Relaxed structures from a DFT study of an adlayer of atomic Ti on N/Ti-terminated TiN(100)

They can include metastable forms and reference structures, such as a clean host or a free molecule. Learned potentials proposed many of the starting structures, and made any amorphous part.

A slab (N48Ti49, net moment 1.7 μB), relaxed in rev-vdW-DF2 with the first 48 atoms held:
97
Lattice="10.7848 0 0 -4.148 9.9552 0 0 0 22.5" pbc="T T F"
N 0.01 0 6
Ti 2.084 0.415 6
N 4.158 0.83 6
Ti 6.232 1.244 6
N 8.306 1.659 6
Ti -0.405 2.074 6
N 1.669 2.489 6
Ti 3.743 2.904 6
N 5.817 3.318 6
Ti 7.891 3.733 6
N -0.82 4.148 6
Ti 1.254 4.563 6
N 3.328 4.978 6
Ti 5.402 5.392 6
N 7.476 5.807 6
Ti -1.234 6.222 6
N 0.84 6.637 6
Ti 2.914 7.052 6
N 4.988 7.466 6
Ti 7.062 7.881 6
N -1.649 8.296 6
Ti 0.425 8.711 6
N 2.499 9.126 6
Ti 4.573 9.54 6
Ti 0.01 0 8.115
N 2.084 0.415 8.115
Ti 4.158 0.83 8.115
N 6.232 1.244 8.115
Ti 8.306 1.659 8.115
N -0.405 2.074 8.115
Ti 1.669 2.489 8.115
N 3.743 2.904 8.115
Ti 5.817 3.318 8.115
N 7.891 3.733 8.115
Ti -0.82 4.148 8.115
N 1.254 4.563 8.115
Ti 3.328 4.978 8.115
N 5.402 5.392 8.115
Ti 7.476 5.807 8.115
N -1.234 6.222 8.115
Ti 0.84 6.637 8.115
N 2.914 7.052 8.115
Ti 4.988 7.466 8.115
N 7.062 7.881 8.115
Ti -1.649 8.296 8.115
N 0.425 8.711 8.115
Ti 2.499 9.126 8.115
N 4.573 9.54 8.115
N 0.009 -0.001 10.24
Ti 2.084 0.407 10.218
N 4.159 0.831 10.239
Ti 6.232 1.244 10.21
N 8.305 1.658 10.239
Ti -0.405 2.081 10.218
N 1.67 2.49 10.24
Ti 3.741 2.905 10.212
N 5.817 3.317 10.239
Ti 7.899 3.745 10.226
Ti 1.239 4.573 10.231
N 3.328 4.977 10.24
Ti 5.409 5.395 10.218
Ti 2.907 7.049 10.218
N 4.988 7.467 10.24
Ti 7.077 7.871 10.231
Ti 0.417 8.698 10.226
N 2.499 9.127 10.239
Ti 4.575 9.539 10.212
N -0.819 4.149 10.251
N 7.477 5.808 10.251
Ti -1.234 6.222 10.318
N 0.839 6.636 10.251
N -1.65 8.295 10.251
Ti 10.78 0.002 12.232
Ti 4.171 0.837 12.23
Ti 8.293 1.652 12.23
Ti 1.684 2.486 12.232
Ti 5.815 3.304 12.23
Ti 3.336 4.965 12.232
Ti 4.98 7.479 12.232
Ti 2.501 9.14 12.23
Ti -0.806 4.075 12.289
Ti 7.404 5.791 12.289
Ti 0.912 6.653 12.289
Ti -1.663 8.369 12.289
N 2.084 0.422 12.392
N 6.232 1.244 12.383
N -0.405 2.067 12.392
N 3.745 2.902 12.382
N 7.875 3.709 12.371
N 1.278 4.547 12.371
N 5.396 5.39 12.392
N -1.234 6.222 12.371
N 2.92 7.054 12.392
N 7.038 7.897 12.371
N 0.441 8.735 12.371
N 4.571 9.542 12.382
Ti -1.234 6.222 14.247

A slab (N48Ti49), relaxed in rev-vdW-DF2 with the first 48 atoms held:
97
Lattice="10.7848 0 0 -4.148 9.9552 0 0 0 22.5" pbc="T T F"
N 0.01 0 6
Ti 2.084 0.415 6
N 4.158 0.83 6
Ti 6.232 1.244 6
N 8.306 1.659 6
Ti -0.405 2.074 6
N 1.669 2.489 6
Ti 3.743 2.904 6
N 5.817 3.318 6
Ti 7.891 3.733 6
N -0.82 4.148 6
Ti 1.254 4.563 6
N 3.328 4.978 6
Ti 5.402 5.392 6
N 7.476 5.807 6
Ti -1.234 6.222 6
N 0.84 6.637 6
Ti 2.914 7.052 6
N 4.988 7.466 6
Ti 7.062 7.881 6
N -1.649 8.296 6
Ti 0.425 8.711 6
N 2.499 9.126 6
Ti 4.573 9.54 6
Ti 0.01 0 8.115
N 2.084 0.415 8.115
Ti 4.158 0.83 8.115
N 6.232 1.244 8.115
Ti 8.306 1.659 8.115
N -0.405 2.074 8.115
Ti 1.669 2.489 8.115
N 3.743 2.904 8.115
Ti 5.817 3.318 8.115
N 7.891 3.733 8.115
Ti -0.82 4.148 8.115
N 1.254 4.563 8.115
Ti 3.328 4.978 8.115
N 5.402 5.392 8.115
Ti 7.476 5.807 8.115
N -1.234 6.222 8.115
Ti 0.84 6.637 8.115
N 2.914 7.052 8.115
Ti 4.988 7.466 8.115
N 7.062 7.881 8.115
Ti -1.649 8.296 8.115
N 0.425 8.711 8.115
Ti 2.499 9.126 8.115
N 4.573 9.54 8.115
N 0.004 0.004 10.241
Ti 2.078 0.433 10.214
N 4.158 0.83 10.234
Ti 6.239 1.226 10.214
N 8.312 1.655 10.241
Ti -0.395 2.089 10.225
Ti 3.739 2.899 10.204
N 5.831 3.31 10.233
Ti 7.911 3.734 10.214
N 3.337 4.972 10.217
Ti 5.405 5.399 10.204
N 7.477 5.807 10.234
Ti -1.237 6.216 10.204
N 0.831 6.643 10.217
Ti 7.042 7.88 10.214
N -1.662 8.305 10.233
Ti 0.429 8.716 10.204
Ti 4.563 9.525 10.225
N 1.673 2.501 10.26
N -0.809 4.156 10.26
Ti 1.267 4.582 10.312
Ti 2.901 7.033 10.312
N 4.978 7.458 10.26
N 2.495 9.113 10.26
Ti 10.776 0.013 12.234
Ti 4.158 0.83 12.223
Ti 8.325 1.647 12.234
Ti 5.877 3.279 12.222
Ti 3.504 4.861 12.241
Ti 7.477 5.808 12.223
Ti 0.665 6.754 12.241
Ti -1.709 8.336 12.222
Ti 1.672 2.45 12.262
Ti -0.857 4.135 12.262
Ti 5.025 7.479 12.262
Ti 2.496 9.165 12.263
N 2.073 0.429 12.385
N 6.244 1.23 12.385
N -0.397 2.086 12.403
N 3.784 2.865 12.372
N 7.909 3.728 12.385
N 5.454 5.37 12.373
N -1.286 6.245 12.372
N 7.044 7.887 12.385
N 0.384 8.75 12.373
N 4.565 9.529 12.402
N 1.305 4.638 12.534
N 2.863 6.976 12.534
Ti 2.084 5.806 13.983

A slab (N48Ti52), relaxed in rev-vdW-DF2 with the first 48 atoms held:
100
Lattice="10.7848 0 0 -4.148 9.9552 0 0 0 22.5" pbc="T T F"
N 0.01 0 6
Ti 2.084 0.415 6
N 4.158 0.83 6
Ti 6.232 1.244 6
N 8.306 1.659 6
Ti -0.405 2.074 6
N 1.669 2.489 6
Ti 3.743 2.904 6
N 5.817 3.318 6
Ti 7.891 3.733 6
N -0.82 4.148 6
Ti 1.254 4.563 6
N 3.328 4.978 6
Ti 5.402 5.392 6
N 7.476 5.807 6
Ti -1.234 6.222 6
N 0.84 6.637 6
Ti 2.914 7.052 6
N 4.988 7.466 6
Ti 7.062 7.881 6
N -1.649 8.296 6
Ti 0.425 8.711 6
N 2.499 9.126 6
Ti 4.573 9.54 6
Ti 0.01 0 8.115
N 2.084 0.415 8.115
Ti 4.158 0.83 8.115
N 6.232 1.244 8.115
Ti 8.306 1.659 8.115
N -0.405 2.074 8.115
Ti 1.669 2.489 8.115
N 3.743 2.904 8.115
Ti 5.817 3.318 8.115
N 7.891 3.733 8.115
Ti -0.82 4.148 8.115
N 1.254 4.563 8.115
Ti 3.328 4.978 8.115
N 5.402 5.392 8.115
Ti 7.476 5.807 8.115
N -1.234 6.222 8.115
Ti 0.84 6.637 8.115
N 2.914 7.052 8.115
Ti 4.988 7.466 8.115
N 7.062 7.881 8.115
Ti -1.649 8.296 8.115
N 0.425 8.711 8.115
Ti 2.499 9.126 8.115
N 4.573 9.54 8.115
Ti 6.222 1.236 10.205
N 8.306 1.663 10.234
Ti -0.394 2.066 10.218
Ti 3.74 2.887 10.21
N 5.817 3.318 10.235
Ti 7.894 3.75 10.21
Ti 1.243 4.571 10.218
N 3.328 4.974 10.234
Ti 5.413 5.401 10.205
Ti 2.902 7.057 10.21
N 4.986 7.464 10.238
N -1.649 8.296 10.186
N 2.5 9.128 10.238
Ti 4.584 9.535 10.21
N 0.01 0.005 10.25
Ti 2.089 0.396 10.299
N 4.157 0.832 10.253
N 1.67 2.486 10.252
N -0.821 4.151 10.252
N 7.477 5.804 10.253
Ti -1.239 6.241 10.299
N 0.84 6.631 10.25
Ti 7.062 7.881 10.275
Ti 0.424 8.711 10.275
Ti 8.287 1.681 12.224
Ti 1.669 2.542 12.25
Ti 5.817 3.318 12.226
Ti -0.82 4.095 12.25
Ti 3.347 4.956 12.224
Ti 4.918 7.433 12.241
Ti -1.649 8.296 12.234
Ti 2.568 9.158 12.241
Ti 10.723 0.06 12.317
Ti 4.205 0.909 12.318
Ti 7.429 5.728 12.317
Ti 0.912 6.577 12.318
N 7.025 7.875 12.327
N 0.462 8.717 12.327
N 2.086 0.423 12.44
N 6.247 1.264 12.37
N -0.413 2.089 12.394
N 3.748 2.913 12.386
N 7.886 3.723 12.386
N 1.263 4.548 12.394
N 5.387 5.373 12.37
N -1.237 6.214 12.44
N 2.926 7.037 12.381
N 4.56 9.555 12.381
Ti 7.099 7.9 14.259
Ti 0.388 8.691 14.259
Ti -1.351 6.818 14.378
Ti -1.947 9.774 14.379

A slab (N48Ti52, net moment 3.9 μB), relaxed in rev-vdW-DF2 with the first 48 atoms held:
100
Lattice="10.7848 0 0 -4.148 9.9552 0 0 0 22.5" pbc="T T F"
N 0.01 0 6
Ti 2.084 0.415 6
N 4.158 0.83 6
Ti 6.232 1.244 6
N 8.306 1.659 6
Ti -0.405 2.074 6
N 1.669 2.489 6
Ti 3.743 2.904 6
N 5.817 3.318 6
Ti 7.891 3.733 6
N -0.82 4.148 6
Ti 1.254 4.563 6
N 3.328 4.978 6
Ti 5.402 5.392 6
N 7.476 5.807 6
Ti -1.234 6.222 6
N 0.84 6.637 6
Ti 2.914 7.052 6
N 4.988 7.466 6
Ti 7.062 7.881 6
N -1.649 8.296 6
Ti 0.425 8.711 6
N 2.499 9.126 6
Ti 4.573 9.54 6
Ti 0.01 0 8.115
N 2.084 0.415 8.115
Ti 4.158 0.83 8.115
N 6.232 1.244 8.115
Ti 8.306 1.659 8.115
N -0.405 2.074 8.115
Ti 1.669 2.489 8.115
N 3.743 2.904 8.115
Ti 5.817 3.318 8.115
N 7.891 3.733 8.115
Ti -0.82 4.148 8.115
N 1.254 4.563 8.115
Ti 3.328 4.978 8.115
N 5.402 5.392 8.115
Ti 7.476 5.807 8.115
N -1.234 6.222 8.115
Ti 0.84 6.637 8.115
N 2.914 7.052 8.115
Ti 4.988 7.466 8.115
N 7.062 7.881 8.115
Ti -1.649 8.296 8.115
N 0.425 8.711 8.115
Ti 2.499 9.126 8.115
N 4.573 9.54 8.115
N 0.01 0 10.229
Ti 2.104 0.405 10.205
N 8.309 1.657 10.243
Ti -0.421 2.089 10.206
N 1.669 2.489 10.228
Ti 3.761 2.889 10.206
N 5.814 3.32 10.242
Ti 1.234 4.573 10.207
N 3.328 4.978 10.229
Ti 5.423 5.383 10.207
N 0.842 6.635 10.243
Ti 2.897 7.066 10.207
N 4.988 7.466 10.228
Ti 7.077 7.866 10.206
N -1.652 8.298 10.243
Ti 4.553 9.55 10.206
N 4.157 0.83 10.253
Ti 6.232 1.244 10.307
Ti 7.891 3.734 10.308
N -0.819 4.147 10.253
N 7.476 5.808 10.253
Ti -1.234 6.222 10.308
Ti 0.425 8.711 10.308
N 2.5 9.125 10.253
Ti 0.01 -0.001 12.219
Ti 1.671 2.489 12.218
Ti 3.329 4.978 12.219
Ti 4.986 7.467 12.219
Ti 4.071 0.888 12.309
Ti 8.397 1.598 12.311
Ti 5.726 3.378 12.312
Ti -0.731 4.088 12.309
Ti 7.388 5.867 12.31
Ti 0.931 6.576 12.311
Ti -1.74 8.358 12.31
Ti 2.587 9.068 12.309
N 2.059 0.433 12.373
N 6.232 1.245 12.38
N -0.379 2.058 12.373
N 3.717 2.92 12.373
N 7.891 3.732 12.38
N 1.28 4.545 12.373
N 5.377 5.41 12.374
N -1.234 6.223 12.38
N 2.94 7.035 12.373
N 7.035 7.898 12.373
N 0.424 8.71 12.38
N 4.598 9.523 12.373
Ti 6.304 1.352 14.289
Ti 7.817 3.624 14.288
Ti -1.161 6.331 14.287
Ti 0.353 8.6 14.289

A slab (N48Ti54, net moment 2.5 μB), relaxed in rev-vdW-DF2 with the first 48 atoms held:
102
Lattice="10.7848 0 0 -4.148 9.9552 0 0 0 22.5" pbc="T T F"
N 0.01 0 6
Ti 2.084 0.415 6
N 4.158 0.83 6
Ti 6.232 1.244 6
N 8.306 1.659 6
Ti -0.405 2.074 6
N 1.669 2.489 6
Ti 3.743 2.904 6
N 5.817 3.318 6
Ti 7.891 3.733 6
N -0.82 4.148 6
Ti 1.254 4.563 6
N 3.328 4.978 6
Ti 5.402 5.392 6
N 7.476 5.807 6
Ti -1.234 6.222 6
N 0.84 6.637 6
Ti 2.914 7.052 6
N 4.988 7.466 6
Ti 7.062 7.881 6
N -1.649 8.296 6
Ti 0.425 8.711 6
N 2.499 9.126 6
Ti 4.573 9.54 6
Ti 0.01 0 8.115
N 2.084 0.415 8.115
Ti 4.158 0.83 8.115
N 6.232 1.244 8.115
Ti 8.306 1.659 8.115
N -0.405 2.074 8.115
Ti 1.669 2.489 8.115
N 3.743 2.904 8.115
Ti 5.817 3.318 8.115
N 7.891 3.733 8.115
Ti -0.82 4.148 8.115
N 1.254 4.563 8.115
Ti 3.328 4.978 8.115
N 5.402 5.392 8.115
Ti 7.476 5.807 8.115
N -1.234 6.222 8.115
Ti 0.84 6.637 8.115
N 2.914 7.052 8.115
Ti 4.988 7.466 8.115
N 7.062 7.881 8.115
Ti -1.649 8.296 8.115
N 0.425 8.711 8.115
Ti 2.499 9.126 8.115
N 4.573 9.54 8.115
N 0.01 0 10.229
Ti 2.087 0.424 10.205
N 4.158 0.835 10.25
Ti 6.227 1.255 10.21
N 8.304 1.656 10.24
Ti -0.405 2.087 10.2
N 5.816 3.315 10.246
N -0.823 4.145 10.225
N 3.328 4.978 10.196
N 7.479 5.81 10.225
N 0.841 6.641 10.246
Ti 7.062 7.868 10.2
N -1.647 8.3 10.24
Ti 0.43 8.7 10.21
N 2.499 9.121 10.25
Ti 4.57 9.531 10.205
N 1.671 2.485 10.251
Ti 3.743 2.93 10.298
Ti 7.885 3.743 10.288
Ti 1.246 4.562 10.274
Ti 5.411 5.393 10.274
Ti -1.228 6.212 10.288
Ti 2.914 7.026 10.298
N 4.986 7.47 10.251
Ti 0.01 0 12.222
Ti 4.169 0.788 12.249
Ti 8.324 1.575 12.249
Ti -1.667 8.38 12.249
Ti 2.488 9.167 12.249
Ti 1.649 2.394 12.308
Ti 5.83 3.239 12.323
Ti -0.825 4.055 12.29
N 1.226 4.542 12.317
Ti 3.328 4.978 12.257
N 5.431 5.413 12.317
Ti 7.481 5.901 12.29
Ti 0.827 6.717 12.323
Ti 5.008 7.561 12.308
N 2.08 0.409 12.392
N 6.232 1.216 12.38
N -0.404 2.034 12.356
N 7.889 3.711 12.376
N -1.232 6.244 12.376
N 7.061 7.921 12.356
N 0.425 8.739 12.38
N 4.577 9.547 12.392
N 3.743 2.901 12.469
N 2.914 7.055 12.469
Ti 7.932 3.944 14.315
Ti 1.17 4.566 14.265
Ti 5.487 5.389 14.265
Ti -1.276 6.011 14.315
Ti 3.67 3.536 14.438
Ti 2.986 6.42 14.438

A slab (N48Ti54, net moment 1.9 μB), relaxed in rev-vdW-DF2 with the first 48 atoms held:
102
Lattice="10.7848 0 0 -4.148 9.9552 0 0 0 22.5" pbc="T T F"
N 0.01 0 6
Ti 2.084 0.415 6
N 4.158 0.83 6
Ti 6.232 1.244 6
N 8.306 1.659 6
Ti -0.405 2.074 6
N 1.669 2.489 6
Ti 3.743 2.904 6
N 5.817 3.318 6
Ti 7.891 3.733 6
N -0.82 4.148 6
Ti 1.254 4.563 6
N 3.328 4.978 6
Ti 5.402 5.392 6
N 7.476 5.807 6
Ti -1.234 6.222 6
N 0.84 6.637 6
Ti 2.914 7.052 6
N 4.988 7.466 6
Ti 7.062 7.881 6
N -1.649 8.296 6
Ti 0.425 8.711 6
N 2.499 9.126 6
Ti 4.573 9.54 6
Ti 0.01 0 8.115
N 2.084 0.415 8.115
Ti 4.158 0.83 8.115
N 6.232 1.244 8.115
Ti 8.306 1.659 8.115
N -0.405 2.074 8.115
Ti 1.669 2.489 8.115
N 3.743 2.904 8.115
Ti 5.817 3.318 8.115
N 7.891 3.733 8.115
Ti -0.82 4.148 8.115
N 1.254 4.563 8.115
Ti 3.328 4.978 8.115
N 5.402 5.392 8.115
Ti 7.476 5.807 8.115
N -1.234 6.222 8.115
Ti 0.84 6.637 8.115
N 2.914 7.052 8.115
Ti 4.988 7.466 8.115
N 7.062 7.881 8.115
Ti -1.649 8.296 8.115
N 0.425 8.711 8.115
Ti 2.499 9.126 8.115
N 4.573 9.54 8.115
N 0.014 0.008 10.246
Ti 6.221 1.239 10.203
N 8.308 1.669 10.225
Ti -0.393 2.065 10.201
N 1.669 2.479 10.25
Ti 3.744 2.903 10.214
N 5.817 3.324 10.245
Ti 7.881 3.757 10.202
N -0.821 4.147 10.246
Ti 1.259 4.573 10.212
N 3.326 4.977 10.245
N 7.474 5.804 10.247
N 0.838 6.629 10.246
N 4.981 7.471 10.217
N -1.645 8.294 10.193
N 2.501 9.129 10.238
Ti 4.577 9.531 10.199
Ti 2.098 0.386 10.293
N 4.159 0.828 10.255
Ti 5.393 5.412 10.289
Ti -1.24 6.239 10.295
Ti 2.909 7.051 10.308
Ti 7.056 7.877 10.269
Ti 0.438 8.701 10.279
Ti 8.308 1.688 12.216
Ti 1.658 2.507 12.248
Ti -0.815 4.085 12.243
Ti 10.741 0.082 12.303
Ti 4.188 0.898 12.314
Ti 5.841 3.264 12.251
Ti 3.288 4.881 12.309
Ti 7.499 5.734 12.327
Ti 0.833 6.55 12.326
Ti 4.958 7.554 12.282
N 7.032 7.89 12.311
Ti -1.653 8.285 12.252
N 0.463 8.709 12.323
Ti 2.555 9.236 12.287
N 4.574 9.596 12.345
N 6.251 1.275 12.378
N -0.412 2.087 12.388
N 3.739 2.891 12.391
N 7.896 3.719 12.369
N 1.246 4.519 12.377
N 5.388 5.391 12.382
N 2.906 7.054 12.367
N 2.091 0.404 12.455
N -1.24 6.197 12.465
Ti 5.294 5.661 14.298
Ti 3.047 7.034 14.309
Ti 6.987 7.861 14.262
Ti 0.468 8.638 14.259
Ti -1.356 6.803 14.45
Ti -1.941 9.73 14.403

A slab (N48Ti54), relaxed in rev-vdW-DF2 with the first 48 atoms held:
102
Lattice="10.7848 0 0 -4.148 9.9552 0 0 0 22.5" pbc="T T F"
N 0.01 0 6
Ti 2.084 0.415 6
N 4.158 0.83 6
Ti 6.232 1.244 6
N 8.306 1.659 6
Ti -0.405 2.074 6
N 1.669 2.489 6
Ti 3.743 2.904 6
N 5.817 3.318 6
Ti 7.891 3.733 6
N -0.82 4.148 6
Ti 1.254 4.563 6
N 3.328 4.978 6
Ti 5.402 5.392 6
N 7.476 5.807 6
Ti -1.234 6.222 6
N 0.84 6.637 6
Ti 2.914 7.052 6
N 4.988 7.466 6
Ti 7.062 7.881 6
N -1.649 8.296 6
Ti 0.425 8.711 6
N 2.499 9.126 6
Ti 4.573 9.54 6
Ti 0.01 0 8.115
N 2.084 0.415 8.115
Ti 4.158 0.83 8.115
N 6.232 1.244 8.115
Ti 8.306 1.659 8.115
N -0.405 2.074 8.115
Ti 1.669 2.489 8.115
N 3.743 2.904 8.115
Ti 5.817 3.318 8.115
N 7.891 3.733 8.115
Ti -0.82 4.148 8.115
N 1.254 4.563 8.115
Ti 3.328 4.978 8.115
N 5.402 5.392 8.115
Ti 7.476 5.807 8.115
N -1.234 6.222 8.115
Ti 0.84 6.637 8.115
N 2.914 7.052 8.115
Ti 4.988 7.466 8.115
N 7.062 7.881 8.115
Ti -1.649 8.296 8.115
N 0.425 8.711 8.115
Ti 2.499 9.126 8.115
N 4.573 9.54 8.115
Ti 2.069 0.407 10.216
N 4.157 0.826 10.233
Ti 6.242 1.264 10.198
N 1.668 2.481 10.249
Ti 3.735 2.921 10.204
N 5.812 3.314 10.243
N -0.82 4.147 10.19
N 3.328 4.978 10.241
N 7.477 5.808 10.19
N 0.845 6.641 10.243
Ti 2.923 7.034 10.206
N 4.989 7.474 10.248
Ti 0.415 8.691 10.198
N 2.5 9.129 10.233
Ti 4.588 9.548 10.216
N 0.01 0 10.28
N 8.305 1.656 10.265
Ti -0.414 2.086 10.306
Ti 7.885 3.732 10.277
Ti 1.258 4.568 10.273
Ti 5.399 5.388 10.274
Ti -1.228 6.223 10.277
Ti 7.07 7.869 10.306
N -1.649 8.299 10.264
Ti 4.169 0.814 12.222
Ti -0.819 4.145 12.244
Ti 7.478 5.81 12.245
Ti 2.487 9.142 12.222
Ti 0.01 0.001 12.29
Ti 8.255 1.594 12.323
Ti 1.735 2.422 12.31
Ti 5.763 3.231 12.301
N 7.857 3.731 12.345
N 1.273 4.573 12.33
Ti 3.328 4.977 12.285
N 5.384 5.382 12.33
N -1.2 6.224 12.345
Ti 0.894 6.722 12.302
Ti 4.921 7.534 12.311
Ti -1.596 8.363 12.321
N 2.102 0.409 12.392
N 6.217 1.226 12.371
N 3.744 2.868 12.353
N 2.913 7.088 12.353
N 0.439 8.729 12.371
N 4.555 9.546 12.393
N -0.416 2.076 12.464
N 7.073 7.879 12.464
Ti 7.852 4.034 14.313
Ti 1.232 4.536 14.269
Ti 5.426 5.421 14.269
Ti -1.194 5.917 14.313
Ti -0.495 2.706 14.394
Ti 7.15 7.25 14.393

A slab (N48Ti54), relaxed in rev-vdW-DF2 with the first 48 atoms held:
102
Lattice="10.7848 0 0 -4.148 9.9552 0 0 0 22.5" pbc="T T F"
N 0.01 0 6
Ti 2.084 0.415 6
N 4.158 0.83 6
Ti 6.232 1.244 6
N 8.306 1.659 6
Ti -0.405 2.074 6
N 1.669 2.489 6
Ti 3.743 2.904 6
N 5.817 3.318 6
Ti 7.891 3.733 6
N -0.82 4.148 6
Ti 1.254 4.563 6
N 3.328 4.978 6
Ti 5.402 5.392 6
N 7.476 5.807 6
Ti -1.234 6.222 6
N 0.84 6.637 6
Ti 2.914 7.052 6
N 4.988 7.466 6
Ti 7.062 7.881 6
N -1.649 8.296 6
Ti 0.425 8.711 6
N 2.499 9.126 6
Ti 4.573 9.54 6
Ti 0.01 0 8.115
N 2.084 0.415 8.115
Ti 4.158 0.83 8.115
N 6.232 1.244 8.115
Ti 8.306 1.659 8.115
N -0.405 2.074 8.115
Ti 1.669 2.489 8.115
N 3.743 2.904 8.115
Ti 5.817 3.318 8.115
N 7.891 3.733 8.115
Ti -0.82 4.148 8.115
N 1.254 4.563 8.115
Ti 3.328 4.978 8.115
N 5.402 5.392 8.115
Ti 7.476 5.807 8.115
N -1.234 6.222 8.115
Ti 0.84 6.637 8.115
N 2.914 7.052 8.115
Ti 4.988 7.466 8.115
N 7.062 7.881 8.115
Ti -1.649 8.296 8.115
N 0.425 8.711 8.115
Ti 2.499 9.126 8.115
N 4.573 9.54 8.115
N 0.01 0 10.241
Ti 2.065 0.416 10.205
N 4.161 0.832 10.233
Ti 6.246 1.261 10.198
N 8.304 1.652 10.243
N 1.676 2.493 10.248
Ti 3.744 2.921 10.216
N -0.819 4.149 10.19
N 7.476 5.806 10.19
Ti 2.913 7.034 10.216
N 4.981 7.462 10.248
N -1.647 8.303 10.243
Ti 0.411 8.694 10.198
N 2.496 9.123 10.233
Ti 4.592 9.539 10.205
Ti -0.408 2.069 10.274
N 5.815 3.317 10.264
Ti 7.893 3.727 10.277
Ti 1.24 4.566 10.306
N 3.328 4.978 10.281
Ti 5.417 5.389 10.305
Ti -1.236 6.228 10.277
N 0.842 6.638 10.264
Ti 7.065 7.886 10.274
Ti 4.177 0.826 12.222
Ti -0.817 4.149 12.244
Ti 7.474 5.806 12.245
Ti 2.48 9.13 12.222
Ti 0.01 0 12.285
Ti 8.248 1.576 12.301
N -0.407 2.053 12.33
Ti 1.756 2.453 12.311
Ti 5.776 3.245 12.322
N 7.902 3.701 12.345
Ti 3.328 4.978 12.29
N -1.245 6.255 12.345
Ti 0.88 6.71 12.322
Ti 4.901 7.502 12.311
N 7.064 7.902 12.331
Ti -1.591 8.379 12.301
N 2.118 0.428 12.353
N 6.221 1.224 12.371
N 3.755 2.889 12.393
N 2.902 7.066 12.393
N 0.436 8.732 12.371
N 4.539 9.527 12.353
N 1.248 4.572 12.464
N 5.408 5.383 12.464
Ti -0.386 2.107 14.269
Ti 8.186 3.813 14.313
Ti -1.529 6.142 14.313
Ti 7.042 7.847 14.27
Ti 0.637 4.4 14.393
Ti 6.02 5.555 14.393

A slab (N48Ti56, net moment 4.6 μB), relaxed in rev-vdW-DF2 with the first 48 atoms held:
104
Lattice="10.7848 0 0 -4.148 9.9552 0 0 0 22.5" pbc="T T F"
N 0.01 0 6
Ti 2.084 0.415 6
N 4.158 0.83 6
Ti 6.232 1.244 6
N 8.306 1.659 6
Ti -0.405 2.074 6
N 1.669 2.489 6
Ti 3.743 2.904 6
N 5.817 3.318 6
Ti 7.891 3.733 6
N -0.82 4.148 6
Ti 1.254 4.563 6
N 3.328 4.978 6
Ti 5.402 5.392 6
N 7.476 5.807 6
Ti -1.234 6.222 6
N 0.84 6.637 6
Ti 2.914 7.052 6
N 4.988 7.466 6
Ti 7.062 7.881 6
N -1.649 8.296 6
Ti 0.425 8.711 6
N 2.499 9.126 6
Ti 4.573 9.54 6
Ti 0.01 0 8.115
N 2.084 0.415 8.115
Ti 4.158 0.83 8.115
N 6.232 1.244 8.115
Ti 8.306 1.659 8.115
N -0.405 2.074 8.115
Ti 1.669 2.489 8.115
N 3.743 2.904 8.115
Ti 5.817 3.318 8.115
N 7.891 3.733 8.115
Ti -0.82 4.148 8.115
N 1.254 4.563 8.115
Ti 3.328 4.978 8.115
N 5.402 5.392 8.115
Ti 7.476 5.807 8.115
N -1.234 6.222 8.115
Ti 0.84 6.637 8.115
N 2.914 7.052 8.115
Ti 4.988 7.466 8.115
N 7.062 7.881 8.115
Ti -1.649 8.296 8.115
N 0.425 8.711 8.115
Ti 2.499 9.126 8.115
N 4.573 9.54 8.115
N 4.158 0.83 10.221
N 8.306 1.662 10.242
N 1.671 2.488 10.217
N 5.821 3.323 10.248
Ti 7.895 3.713 10.195
N -0.821 4.149 10.246
N 3.331 4.979 10.242
Ti 5.382 5.388 10.195
N 7.476 5.807 10.222
Ti -1.214 6.226 10.195
N 0.837 6.636 10.242
N 4.989 7.465 10.246
Ti 7.057 7.901 10.195
N -1.653 8.291 10.248
N 2.498 9.127 10.217
N -4.138 9.953 10.242
Ti 2.082 0.411 10.289
Ti 6.234 1.248 10.289
Ti -0.403 2.063 10.294
Ti 3.745 2.907 10.289
Ti 1.265 4.565 10.294
Ti 2.903 7.049 10.294
Ti 0.422 8.708 10.289
Ti 4.571 9.551 10.294
Ti 7.476 5.807 12.211
Ti 4.158 0.83 12.287
Ti 8.29 1.734 12.325
Ti 1.662 2.493 12.283
Ti 5.872 3.402 12.302
Ti -0.903 4.203 12.298
Ti 3.404 4.992 12.325
Ti 0.764 6.623 12.325
Ti 5.07 7.411 12.298
Ti -1.705 8.213 12.302
Ti 2.506 9.121 12.283
Ti 6.663 9.88 12.325
N 2.086 0.391 12.366
N 6.23 1.268 12.366
N -0.408 2.077 12.371
N 3.766 2.911 12.366
N 7.886 3.769 12.361
N 1.251 4.565 12.371
N 5.438 5.402 12.361
N -1.27 6.213 12.361
N 2.917 7.05 12.371
N 7.066 7.845 12.361
N 0.402 8.703 12.366
N 4.576 9.537 12.371
Ti 2.125 0.559 14.333
Ti 6.191 1.099 14.333
Ti -0.309 1.989 14.316
Ti 3.625 2.81 14.333
Ti 1.37 4.506 14.316
Ti 2.798 7.11 14.316
Ti 0.542 8.804 14.333
Ti 4.478 9.626 14.316
